Computed properties of VFe3Mn2Ge2N2 (Fmm2)

This crystal was modelled from Fe2MnGeN (I4/mcm; itself a constructed crystal) by replacing 25% of the Fe by V in an ordered pattern.

How was it computed?
Structure relaxed by PBEsol in the program VASP. Also run on that structure: r2SCAN (VASP). Relaxed separately: the machine-learned potential SevenNet-0.

Computing times, on virtual CPUs of a shared AMD EPYC server
Method | k-points | One run
PBEsol (VASP) | 8×8×8 | not given
r2SCAN (VASP) | 8×8×8 | not given
SevenNet-0 | n/a | under 1 s on 1 CPU
PBEsol+DMFT (w2dynamics) | 8×8×8 | 13 min on 16 CPUs
One run is the wall time to compute the 10-atom cell from scratch, at fixed geometry with those k-points, plus any analysis of its bands, orbitals and charges, which differs between methods. DMFT's k-points and times are for primitive cells, which can have fewer atoms, and one run covers its bands and all the iterations of its loop.

The formation energy's elemental references include antiferromagnetic fcc Mn. The density of states is a broadened average over interpolated bands, and can be 20% or more from the value at the Fermi level itself. The spins were started parallel, and another order may lie lower.

Where are the atoms?
The crystal is orthorhombic (Fmm2). Its primitive cell in POSCAR format:
VFe3Mn2Ge2N2
1.0
-2.6664 2.6664 3.8187
2.6664 -2.6664 3.8187
2.5974 2.5974 -3.8187
N Mn V Fe Ge
2 2 1 3 2
Direct
0.006 0.9932 0.9992
0.4932 0.506 0.9992
0.2459 0.2459 0.9919
0.7459 0.7459 0.9919
0.7101 0.2101 0.9203
0.3082 0.8082 0.1164
0.197 0.2984 0.4954
0.7984 0.697 0.4954
0.7552 0.2552 0.4952
0.24 0.74 0.4952

What is known of its stability?
At 0 K, SevenNet-0 finds no imaginary vibration in a supercell of 80 atoms.

What does the calculation predict?
Property | Method and value
Formation energy (eV/atom) | SevenNet-0 gives −0.329
Spin moment per atom (μB) | r2SCAN gives 1.14
Volume per atom (Å³) | SevenNet-0 gives 11.14
Bulk modulus (GPa) | SevenNet-0 gives 142
Density of states within 0.4 eV of E_F (states/eV per atom) | r2SCAN gives 0.62

PBEsol in the program Quantum ESPRESSO has no result, as it failed a test of convergence. Dynamical mean-field theory (PBEsol+DMFT in w2dynamics; U = 7.2 eV and J = 0.82 eV on Fe d; U = 6.8 eV and J = 0.76 eV on Mn d; U = 5.8 eV and J = 0.64 eV on V d; a static U of 6 eV on N p) describes the paramagnet at 600 K. Such results depend on U and J, and some true Mott insulators stay metals. The paramagnet is a metal whose quasiparticles are damped, so its mass enhancement is rough. It has a mass enhancement of 2.4 and unscreened d moments of up to 1.5 μB.